Relaxed structures from a DFT study of these cases:
- an O vacancy with added 2 H near the interface of amorphous HfO2 on amorphous InGaZnO4
- an O vacancy near the interface of amorphous HfO2 on amorphous InGaZnO4

They can include metastable forms and reference structures, such as a clean host or a free molecule. Learned potentials proposed many of the starting structures, and made any amorphous part.

A periodic cell (Ga20H2Hf40In20O159Zn20, charge +2), relaxed in r2SCAN:
261
Lattice="11 0 0 0 11 0 0 0 26.3517" pbc="T T T"
O 7.837 1.065 0.08
O 6.007 8.447 0.149
In 1.683 9.361 0.236
O 4.372 5.722 0.445
O 5.13 0.141 0.501
Ga 0.868 4.372 0.724
O 3.393 8.307 0.676
In 9.502 2.206 0.85
O 10.379 5.641 0.896
Zn 5.173 2.075 0.981
O 0.181 7.995 1.157
Zn 6.919 7.541 1.627
O 7.617 9.806 1.564
O 7.147 5.484 1.669
In 4.796 9.607 1.836
In 1.868 1.08 1.897
In 9.673 9.56 1.873
O 0.715 10.326 1.884
Zn 7.209 0.642 2.048
O 0.737 2.879 1.995
O 1.81 5.396 2.045
In 3.583 6.651 2.135
O 3.626 2.218 2.242
Ga 8.97 5.556 2.194
O 6.53 2.493 2.365
O 8.729 7.481 2.353
Ga 0.622 6.822 2.527
O 9.194 3.727 2.61
O 9.179 0.979 2.662
Zn 6.094 4.299 2.821
O 5.266 7.776 2.833
Zn 2.937 3.848 2.945
O 3.18 10.486 2.904
O 1.967 7.861 3.214
O 5.829 10.901 3.41
O 4.485 5.009 3.561
Ga 1.593 9.654 3.612
Zn 4.237 1.006 3.719
Zn 8.068 2.533 3.75
O 10.415 5.973 3.67
In 0.063 3.901 3.759
O 10.253 9.336 3.986
O 1.186 0.63 4.083
In 10.127 0.471 4.537
In 9.005 7.612 4.528
O 1.948 3.943 4.643
O 7.542 5.982 4.594
In 5.633 7.074 4.76
Ga 6.779 10.342 4.856
O 7.147 8.595 5.043
O 6.8 3.216 5.084
O 8.136 0.611 5.246
O 10.201 2.707 5.196
O 3.509 6.764 5.25
O 3.73 1.795 5.441
O 1.947 9.455 5.596
In 3.555 4.723 5.671
Ga 7.217 4.772 5.939
In 1.947 0.768 6.024
Zn 5.481 2.125 6.067
O 5.924 0.093 6.34
Ga 2.905 8.056 6.336
O 5.548 5.467 6.447
O 9.94 7.531 6.452
O 10.907 10.952 6.478
Zn 0.144 9.022 6.643
O 4.674 8.518 6.813
Ga 10.677 3.15 6.911
Ga 7.782 0.977 7.055
O 8.368 4.873 7.387
O 0.122 4.854 7.505
Ga 4.747 10.23 7.453
O 1.069 2.016 7.584
Ga 9.725 6.132 7.593
H 3.26 10.856 7.573
O 6.53 2.229 7.726
O 9.267 2.196 7.735
Zn 5.533 6.999 7.718
O 3.152 4.381 7.761
O 2 7.665 7.92
O 8.448 10.646 8.134
Zn 1.724 5.73 8.336
In 10.419 0.502 8.478
O 7.201 7.281 8.633
O 0.309 9.53 8.736
Zn 2.233 2.815 8.849
In 7.933 3.379 8.944
O 5.611 10.349 9.045
Ga 4.569 4.34 9.132
In 7.434 9.223 9.213
O 4.633 6.202 9.26
O 4.118 2.552 9.431
O 10.098 6.722 9.355
Zn 5.665 1.29 9.453
Ga 2.01 9.072 9.453
O 6.289 4.373 9.991
O 3.704 8.615 9.999
Ga 10.529 8.425 10.055
O 2.236 5.526 10.25
O 7.313 1.825 10.304
O 10.181 1.007 10.451
In 6.484 6.528 10.536
O 2.229 10.797 10.494
O 9.066 3.935 10.608
Ga 3.43 6.876 10.591
O 1.596 2.649 10.725
O 9.04 9.235 10.693
Ga 9.688 5.645 10.822
O 1.15 8.118 10.896
Ga 4.89 9.767 11.041
O 6.423 8.696 11.053
O 5.083 0.593 11.303
H 2.553 10.334 11.288
In 8.436 0.481 11.408
In 3.468 1.814 11.468
Zn 0.695 0.65 11.598
Ga 1.75 4.3 11.641
O 8.261 6.444 11.643
Zn 6.815 3.177 11.721
O 0.027 5.078 11.916
O 4.734 6.624 11.919
O 3.625 3.888 11.958
In 9.793 3.178 12.493
O 0.201 9.967 12.584
In 8.562 8.431 12.691
O 4.081 9.333 12.681
O 7.982 2.062 12.909
Ga 4.564 5.087 12.899
Ga 1.01 8.346 12.927
O 6.267 4.395 13.14
O 8.01 10.447 13.118
O 2.623 0.966 13.187
O 10.861 1.595 13.198
O 2.009 6.74 13.339
O 10.391 7.429 13.298
Zn 5.438 8.181 13.394
O 1.371 3.906 13.537
Zn 7.752 5.734 13.717
O 7.133 7.544 13.833
O 9.423 4.591 13.983
Hf 0.27 5.683 14.091
Zn 3.291 10.293 14.136
Zn 10.376 10.756 14.054
Hf 1.543 2.114 14.46
Hf 7.483 0.937 14.685
O 4.272 5.476 14.678
O 1.817 8.853 14.711
O 5.721 2.237 15.11
Hf 2.983 7.144 15.207
O 4.699 8.214 15.255
Hf 5.67 4.209 15.448
O 9.06 10.906 15.448
O 0.751 0.336 15.525
O 8.526 2.37 15.727
O 7.35 5.175 15.655
O 6.136 10.811 15.748
O 2.986 2.627 15.815
O 1.667 5.655 15.767
O 0.205 2.83 15.876
O 10.232 6.022 15.865
O 3.39 10.722 16.009
Hf 9.199 4.294 16.195
Hf 4.573 1.231 16.54
Hf 10.105 1.216 16.62
Hf 5.837 9.007 16.742
Hf 1.315 9.719 16.717
O 7.534 8.065 16.912
O 2.411 7.845 17.089
O 10.812 8.258 17.128
Hf 1.8 3.357 17.445
O 5.398 4.292 17.367
Hf 0.612 6.407 17.417
O 10.889 4.331 17.63
O 10.504 10.608 17.834
O 5.089 7.394 17.884
O 8.315 4.65 17.957
O 5.881 1.474 18.052
Hf 9.05 8.772 18.134
Hf 6.749 6.112 18.182
O 9.345 2.004 18.315
O 3.484 2.279 18.255
O 2.293 10.258 18.322
O 1.036 1.935 18.541
O 2.117 5.153 18.519
O 5.119 9.92 18.489
O 7.981 10.418 18.582
Hf 3.562 8.497 18.997
Hf 5.218 3.211 19.169
O 8.114 7.209 19.201
Hf 9.831 3.817 19.309
O 10.596 6.125 19.3
Hf 6.317 0.248 19.75
Hf 9.658 0.44 19.651
Hf 2.559 0.841 19.662
O 5.847 5.299 19.725
O 1.677 7.779 19.661
O 9.987 8.907 19.981
O 6.846 2.512 20.175
O 4.558 1.277 20.366
Hf 1.396 5.774 20.352
O 8.639 4.809 20.55
O 0.513 0.177 20.593
O 4.271 7.604 20.647
O 2.993 9.931 20.6
O 0.453 4.028 20.69
O 9.69 2.227 20.77
O 4.152 3.839 20.788
O 8.105 0.183 20.942
Hf 9.266 6.734 20.905
Hf 0.808 9.127 21.017
O 2.265 1.998 21.358
O 5.975 9.932 21.444
Hf 4.675 5.728 21.59
Hf 7.534 3.558 21.737
O 0.176 7.032 21.735
Hf 0.383 2.249 21.869
O 7.896 7.846 21.866
O 2.55 5.942 21.977
Hf 4.174 9.239 22.246
Hf 4.114 2.341 22.314
O 6.512 5.215 22.301
Hf 7.883 9.794 22.407
O 2.073 8.7 22.599
O 10.047 9.572 22.578
O 4.015 0.239 22.84
O 6.149 2.427 22.878
O 8.967 5.676 22.868
O 5.072 7.405 23.091
O 4.144 4.299 23.207
O 8.692 2.922 23.273
Hf 1.533 6.968 23.435
O 0.599 0.832 23.456
O 0.398 3.419 23.511
Hf 7.254 6.737 23.557
O 8.489 0.135 24.034
O 7.234 8.769 24.14
O 3.239 2.138 24.297
Hf 9.686 4.443 24.341
Hf 10.382 10.44 24.368
O 3.942 9.285 24.512
O 6.095 0.314 24.591
Hf 7.285 2.005 24.577
O 0.1 6.042 24.603
O 2.952 6.355 24.708
Hf 4.1 0.258 24.868
O 5.886 5.871 24.89
O 0.594 8.658 24.894
Hf 1.185 2.095 24.999
Hf 3.987 4.37 25.168
O 8.49 6.354 25.273
Hf 4.575 7.448 25.293
O 8.244 3.6 25.641
O 5.558 3.094 25.722
Hf 7.261 10.035 25.803
O 10.769 0.845 25.925
O 10.748 3.388 25.922
Hf 10.154 7.293 25.863
O 9.286 9.269 25.925
O 2.26 3.71 26.033
O 2.357 0.414 26.135
Zn 6.858 4.848 26.219

A periodic cell (Ga20H2Hf40In20O159Zn20, charge +2), relaxed in r2SCAN:
261
Lattice="11 0 0 0 11 0 0 0 26.3517" pbc="T T T"
O 7.842 1.053 0.079
O 6.027 8.426 0.11
In 1.726 9.342 0.16
O 4.398 5.71 0.435
O 5.171 0.1 0.469
Ga 0.89 4.373 0.715
O 3.405 8.277 0.683
In 9.512 2.186 0.845
Zn 5.234 2.031 0.927
O 10.409 5.645 0.929
O 0.224 8 1.125
O 7.622 9.768 1.545
O 7.201 5.475 1.643
Zn 6.989 7.553 1.582
In 1.904 1.083 1.835
In 4.819 9.573 1.803
In 9.683 9.56 1.827
O 0.713 10.36 1.769
O 0.796 2.885 1.999
O 1.858 5.408 2.009
Zn 7.242 0.589 2.066
O 3.666 2.197 2.163
Ga 8.998 5.53 2.248
In 3.626 6.629 2.156
O 6.536 2.416 2.381
O 8.785 7.473 2.358
Ga 0.638 6.795 2.483
O 9.228 3.683 2.618
O 9.204 0.924 2.689
Zn 6.122 4.245 2.681
O 5.338 7.749 2.773
O 3.189 10.47 2.843
Zn 2.94 3.814 2.874
O 1.932 7.871 3.234
Ga 1.469 9.662 3.434
O 5.847 10.829 3.427
O 4.538 4.911 3.469
Zn 4.317 1.032 3.629
Zn 8.111 2.47 3.747
O 10.47 5.935 3.671
In 0.094 3.845 3.788
O 10.396 9.297 3.912
O 1.192 0.571 4.066
O 7.704 5.872 4.516
In 9.124 7.575 4.533
In 10.166 0.373 4.612
O 2.002 3.942 4.593
In 5.816 6.99 4.655
H 3.352 9.77 4.7
Ga 6.805 10.27 4.876
O 3.705 6.778 5.01
O 7.24 8.529 4.994
O 6.887 3.096 5.123
O 10.27 2.591 5.213
O 8.195 0.481 5.303
O 2.633 9.615 5.345
O 3.787 1.779 5.356
In 3.652 4.735 5.563
Ga 7.297 4.694 5.882
In 2.028 0.79 5.993
Zn 5.5 2.052 6.082
Ga 3.042 7.942 6.198
O 5.665 5.492 6.323
O 5.943 10.988 6.363
O 9.821 7.486 6.523
O 0.16 10.634 6.489
O 4.691 8.433 6.926
Ga 10.641 3.062 6.953
Zn 0.252 8.722 6.966
Ga 7.755 0.866 7.105
O 1.721 7.43 7.303
O 8.346 4.79 7.404
O 0.061 4.766 7.486
Ga 4.758 10.154 7.538
O 1.049 1.919 7.573
O 3.264 4.458 7.599
Ga 9.691 6.054 7.626
H 3.342 10.924 7.596
O 6.5 2.132 7.749
O 9.249 2.078 7.747
Zn 5.623 6.898 7.704
O 8.503 10.508 8.103
Zn 1.735 5.601 8.152
In 10.454 0.354 8.436
O 7.239 7.201 8.696
In 7.873 3.335 8.941
O 0.464 9.459 8.906
Zn 2.073 2.232 9.135
Ga 4.386 4.374 9.142
O 5.686 10.355 9.092
O 4.574 6.269 9.244
In 7.481 9.151 9.265
O 10.157 6.665 9.371
Zn 5.566 1.32 9.482
O 3.982 2.575 9.486
O 6.176 4.354 9.963
O 3.634 8.769 9.969
Ga 2.017 9.605 10.02
O 2.213 5.538 10.135
Ga 10.642 8.311 10.135
O 2.172 0.367 10.271
O 7.252 1.834 10.308
O 10.151 0.926 10.393
Ga 3.306 6.992 10.509
O 9.038 3.91 10.598
In 6.385 6.493 10.56
O 9.115 9.114 10.706
Ga 9.608 5.631 10.818
O 1.423 2.723 10.901
O 1.285 8.154 11.04
O 6.421 8.685 11.085
Ga 4.908 9.806 11.082
O 5.066 0.635 11.34
In 8.419 0.531 11.395
Zn 0.674 0.759 11.606
In 3.423 1.827 11.574
Ga 1.69 4.402 11.624
Zn 6.746 3.2 11.714
O 8.182 6.401 11.66
O 10.98 5.183 11.93
O 4.604 6.678 11.88
O 3.532 3.937 11.983
In 9.774 3.224 12.51
O 0.282 10.04 12.58
In 8.499 8.424 12.665
O 4.102 9.368 12.715
O 7.942 2.102 12.899
Ga 4.483 5.154 12.887
Ga 1.003 8.401 13.023
O 6.191 4.441 13.118
O 7.999 10.465 13.078
O 10.794 1.615 13.22
O 2.636 1.026 13.31
O 10.359 7.506 13.336
O 1.971 6.758 13.406
Zn 5.411 8.192 13.422
O 1.27 3.954 13.566
Zn 7.709 5.741 13.725
O 7.1 7.553 13.855
O 9.381 4.619 14.001
Zn 10.328 10.765 14.015
Hf 0.225 5.73 14.119
Zn 3.28 10.325 14.151
Hf 1.47 2.167 14.482
Hf 7.432 0.953 14.656
O 4.24 5.507 14.685
O 1.811 8.883 14.753
O 5.666 2.253 15.081
Hf 2.964 7.15 15.246
O 4.673 8.231 15.283
Hf 5.637 4.225 15.427
O 9.004 10.898 15.411
O 0.698 0.355 15.532
O 8.459 2.37 15.719
O 7.32 5.18 15.669
O 6.095 10.827 15.733
O 2.919 2.656 15.842
O 1.635 5.67 15.802
O 0.12 2.836 15.913
O 10.193 6.034 15.897
O 3.355 10.739 16.042
Hf 9.181 4.287 16.206
Hf 4.53 1.258 16.532
Hf 10.031 1.198 16.592
Hf 5.821 9.029 16.75
Hf 1.294 9.751 16.726
O 7.511 8.069 16.915
O 2.39 7.862 17.12
O 10.793 8.276 17.13
O 5.358 4.287 17.348
Hf 0.591 6.428 17.438
Hf 1.77 3.373 17.48
O 10.878 4.355 17.648
O 10.482 10.624 17.831
O 5.073 7.403 17.887
O 5.854 1.477 18.038
O 8.297 4.645 17.966
Hf 9.031 8.775 18.133
Hf 6.738 6.122 18.158
O 9.329 2.015 18.303
O 3.464 2.28 18.261
O 2.261 10.272 18.343
O 2.11 5.162 18.541
O 5.102 9.923 18.503
O 1.02 1.98 18.627
O 7.965 10.428 18.568
Hf 3.542 8.504 18.996
Hf 5.207 3.218 19.152
O 8.105 7.206 19.192
Hf 9.822 3.819 19.311
O 10.585 6.135 19.315
Hf 9.65 0.452 19.64
Hf 6.303 0.255 19.739
Hf 2.551 0.852 19.67
O 5.837 5.301 19.705
O 1.661 7.782 19.673
O 9.974 8.911 19.978
O 6.837 2.513 20.155
O 4.552 1.283 20.367
Hf 1.386 5.777 20.365
O 0.495 0.186 20.606
O 8.636 4.814 20.559
O 4.262 7.607 20.647
O 2.982 9.932 20.606
O 0.435 4.038 20.711
O 9.671 2.233 20.765
O 4.148 3.843 20.78
O 8.096 0.189 20.929
Hf 9.26 6.738 20.901
Hf 0.795 9.133 21.023
O 2.263 2.003 21.371
O 5.97 9.933 21.437
Hf 4.676 5.729 21.575
Hf 7.525 3.55 21.718
O 0.167 7.036 21.747
O 7.88 7.849 21.849
Hf 0.374 2.243 21.853
O 2.551 5.941 21.98
Hf 4.167 9.231 22.234
Hf 4.115 2.347 22.302
O 6.516 5.219 22.282
Hf 7.877 9.797 22.388
O 2.071 8.697 22.598
O 10.046 9.57 22.567
O 4.014 0.231 22.828
O 6.151 2.422 22.867
O 8.971 5.696 22.883
O 5.075 7.409 23.09
O 4.153 4.301 23.199
O 8.691 2.927 23.256
O 0.601 0.828 23.445
Hf 1.531 6.965 23.433
O 0.395 3.412 23.507
Hf 7.255 6.74 23.543
O 8.496 0.139 24.021
O 7.255 8.77 24.124
O 3.249 2.138 24.283
Hf 9.698 4.43 24.327
Hf 10.382 10.441 24.351
O 3.921 9.277 24.525
O 6.106 0.307 24.561
Hf 7.291 2.003 24.562
O 0.103 6.029 24.612
O 2.949 6.346 24.707
Hf 4.111 0.256 24.839
O 5.888 5.855 24.864
O 0.589 8.643 24.864
Hf 1.191 2.1 24.98
Hf 4.012 4.357 25.161
O 8.482 6.35 25.294
Hf 4.575 7.43 25.287
O 8.266 3.584 25.634
O 5.584 3.071 25.689
Hf 7.257 10.033 25.78
O 10.771 0.857 25.906
O 10.76 3.393 25.928
Hf 10.161 7.282 25.864
O 9.296 9.267 25.917
O 2.277 3.699 26.022
O 2.371 0.407 26.099
Zn 6.936 4.901 26.171

A periodic cell (Ga20H2Hf40In20O159Zn20, charge +2), relaxed in r2SCAN:
261
Lattice="11 0 0 0 11 0 0 0 26.3517" pbc="T T T"
O 7.87 1.104 0.101
O 6.045 8.452 0.123
In 1.725 9.357 0.215
O 4.389 5.736 0.442
O 5.208 0.129 0.473
Ga 0.865 4.397 0.708
O 3.438 8.322 0.675
Zn 5.232 2.062 0.908
In 9.578 2.16 0.876
O 10.383 5.634 0.906
O 0.22 7.997 1.15
O 7.673 9.796 1.535
O 7.181 5.468 1.626
Zn 6.977 7.544 1.582
In 1.907 1.102 1.831
In 4.865 9.606 1.818
In 9.72 9.542 1.871
O 0.786 10.332 1.9
Zn 7.276 0.614 2.048
O 0.742 2.898 2
O 1.831 5.414 2.044
O 3.633 2.265 2.109
Ga 8.979 5.56 2.218
In 3.64 6.665 2.152
O 8.766 7.462 2.337
O 6.426 2.393 2.481
Ga 0.673 6.857 2.538
O 9.225 0.98 2.739
O 9.177 3.726 2.66
Zn 6.135 4.27 2.706
Zn 2.932 3.878 2.811
O 5.35 7.775 2.798
O 3.292 10.605 2.826
O 2.044 7.904 3.166
O 4.513 4.924 3.444
O 5.913 10.856 3.408
Ga 1.782 9.725 3.53
Zn 4.488 1.185 3.558
O 10.491 5.984 3.686
Zn 8.096 2.425 3.759
In 0.018 3.906 3.758
O 10.251 9.28 3.934
O 1.249 0.658 4.103
O 7.659 5.941 4.513
O 1.964 3.861 4.624
In 9.071 7.6 4.551
In 10.214 0.292 4.672
In 5.757 7.104 4.731
Ga 6.829 10.322 4.88
O 3.644 6.737 5.029
O 6.983 3.156 5.149
O 7.219 8.581 5.056
O 3.974 2.22 5.208
O 8.215 0.542 5.32
O 10.524 2.575 5.29
O 2.212 9.468 5.409
In 3.778 4.686 5.528
In 1.923 1.928 5.596
Ga 7.319 4.773 5.892
H 1.567 10.015 5.936
Zn 5.605 2.108 6.104
Ga 2.947 7.92 6.193
O 5.925 0.049 6.335
O 5.676 5.535 6.336
O 9.757 7.439 6.546
O 0.042 10.53 6.52
O 4.644 8.451 6.824
Zn 0.186 8.626 7.038
Ga 7.746 0.845 7.134
Ga 10.552 3.111 7.065
O 8.358 4.754 7.423
O 1.709 7.369 7.39
O 1.057 2.001 7.538
O 3.269 4.38 7.548
Ga 4.693 10.189 7.467
H 3.316 10.929 7.525
O 0.035 4.788 7.563
Ga 9.653 6.059 7.698
Zn 5.54 6.954 7.723
O 6.503 2.118 7.794
O 9.224 2.057 7.787
Zn 1.76 5.546 8.15
O 8.468 10.493 8.136
In 10.453 0.301 8.404
O 7.193 7.176 8.689
O 0.435 9.412 8.938
In 7.839 3.319 8.982
O 5.644 10.304 9.037
Zn 2.082 2.115 9.129
Ga 4.362 4.327 9.129
O 4.534 6.225 9.227
In 7.436 9.127 9.266
O 10.1 6.676 9.431
Zn 5.557 1.253 9.485
O 3.978 2.53 9.491
O 6.147 4.327 9.979
O 3.621 8.707 9.964
Ga 2.01 9.55 9.995
O 2.218 5.458 10.141
Ga 10.613 8.31 10.201
O 2.174 0.311 10.263
O 7.231 1.797 10.338
O 10.159 0.889 10.363
Ga 3.275 6.937 10.514
O 9.02 3.888 10.622
In 6.36 6.457 10.556
O 9.07 9.117 10.731
O 1.429 2.655 10.902
Ga 9.59 5.609 10.861
O 1.282 8.113 11.055
O 6.387 8.646 11.086
Ga 4.87 9.751 11.076
O 5.051 0.571 11.334
In 8.434 0.488 11.386
Zn 0.668 0.728 11.594
In 3.424 1.78 11.578
Ga 1.682 4.334 11.626
Zn 6.73 3.156 11.741
O 8.149 6.374 11.682
O 10.98 5.138 11.938
O 4.585 6.629 11.876
O 3.523 3.879 12.012
In 9.762 3.192 12.532
O 0.264 10.01 12.574
In 8.478 8.402 12.687
O 4.069 9.317 12.715
O 7.943 2.068 12.911
Ga 4.47 5.113 12.895
Ga 1.002 8.378 13.03
O 6.18 4.408 13.132
O 8.005 10.448 13.091
O 10.797 1.585 13.221
O 2.64 0.992 13.321
O 10.352 7.473 13.315
O 1.967 6.735 13.421
Zn 5.392 8.157 13.42
O 1.267 3.922 13.576
Zn 7.695 5.718 13.725
O 7.081 7.533 13.877
O 9.376 4.601 14.008
Zn 10.319 10.743 14.016
Hf 0.231 5.701 14.12
Zn 3.28 10.293 14.159
Hf 1.475 2.134 14.489
Hf 7.434 0.936 14.665
O 4.239 5.491 14.691
O 1.799 8.862 14.761
O 5.667 2.238 15.099
Hf 2.96 7.132 15.255
O 4.665 8.217 15.289
Hf 5.635 4.211 15.439
O 9.003 10.881 15.425
O 0.695 0.337 15.534
O 8.463 2.358 15.722
O 7.319 5.164 15.672
O 6.091 10.813 15.741
O 2.922 2.635 15.848
O 1.64 5.645 15.815
O 0.127 2.821 15.92
O 10.198 6.023 15.894
O 3.352 10.719 16.048
Hf 9.181 4.278 16.21
Hf 4.532 1.239 16.543
Hf 10.033 1.189 16.596
Hf 1.297 9.742 16.735
Hf 5.819 9.016 16.751
O 7.514 8.065 16.927
O 2.387 7.852 17.127
O 10.791 8.269 17.139
O 5.361 4.292 17.362
Hf 0.589 6.42 17.439
Hf 1.774 3.37 17.481
O 10.881 4.352 17.649
O 10.491 10.621 17.843
O 5.074 7.401 17.897
O 5.861 1.478 18.046
O 8.302 4.648 17.971
Hf 9.034 8.776 18.144
Hf 6.743 6.121 18.168
O 9.336 2.018 18.304
O 3.469 2.277 18.267
O 2.264 10.275 18.353
O 2.112 5.158 18.547
O 5.109 9.927 18.503
O 1.025 1.989 18.645
O 7.974 10.433 18.581
Hf 3.549 8.509 19.003
Hf 5.21 3.218 19.16
O 8.11 7.208 19.203
Hf 9.832 3.822 19.316
O 10.595 6.136 19.32
Hf 9.661 0.459 19.646
Hf 6.314 0.26 19.745
Hf 2.557 0.857 19.682
O 5.845 5.304 19.718
O 1.673 7.788 19.686
O 9.981 8.908 19.991
O 6.845 2.519 20.163
O 4.561 1.292 20.375
Hf 1.396 5.782 20.371
O 0.503 0.188 20.619
O 8.646 4.822 20.559
O 2.994 9.941 20.615
O 0.44 4.048 20.726
O 4.274 7.618 20.653
O 9.686 2.239 20.762
O 4.153 3.85 20.788
O 8.111 0.198 20.941
Hf 9.271 6.747 20.907
Hf 0.806 9.136 21.03
O 2.27 2.007 21.388
O 5.983 9.944 21.445
Hf 4.686 5.74 21.581
Hf 7.535 3.564 21.719
O 0.177 7.043 21.754
Hf 0.38 2.256 21.864
O 7.897 7.864 21.86
O 2.562 5.955 21.985
Hf 4.183 9.245 22.24
Hf 4.125 2.36 22.312
O 6.524 5.23 22.291
Hf 7.893 9.809 22.402
O 2.08 8.712 22.609
O 10.06 9.573 22.588
O 4.031 0.254 22.837
O 6.166 2.445 22.88
O 8.978 5.7 22.881
O 5.088 7.421 23.087
O 8.725 2.922 23.235
O 4.158 4.314 23.206
Hf 1.541 6.979 23.44
O 0.606 0.842 23.465
O 0.423 3.424 23.516
Hf 7.261 6.755 23.548
O 8.523 0.152 24.048
O 7.256 8.79 24.133
O 3.266 2.156 24.309
Hf 9.712 4.439 24.317
Hf 10.409 10.435 24.369
O 3.96 9.296 24.508
O 6.133 0.333 24.571
Hf 7.325 2.022 24.556
O 0.114 6.038 24.618
O 2.965 6.368 24.71
Hf 4.136 0.267 24.849
O 5.887 5.882 24.871
O 0.617 8.649 24.894
Hf 1.214 2.104 24.99
Hf 4.007 4.386 25.165
O 8.483 6.389 25.286
Hf 4.588 7.459 25.29
O 8.268 3.622 25.593
O 5.597 3.117 25.7
Hf 7.29 10.051 25.788
O 10.756 3.373 25.923
Hf 10.164 7.289 25.87
O 9.32 9.275 25.918
O 10.828 0.828 25.958
O 2.265 3.735 26.03
O 2.396 0.406 26.11
Zn 6.918 4.891 26.159
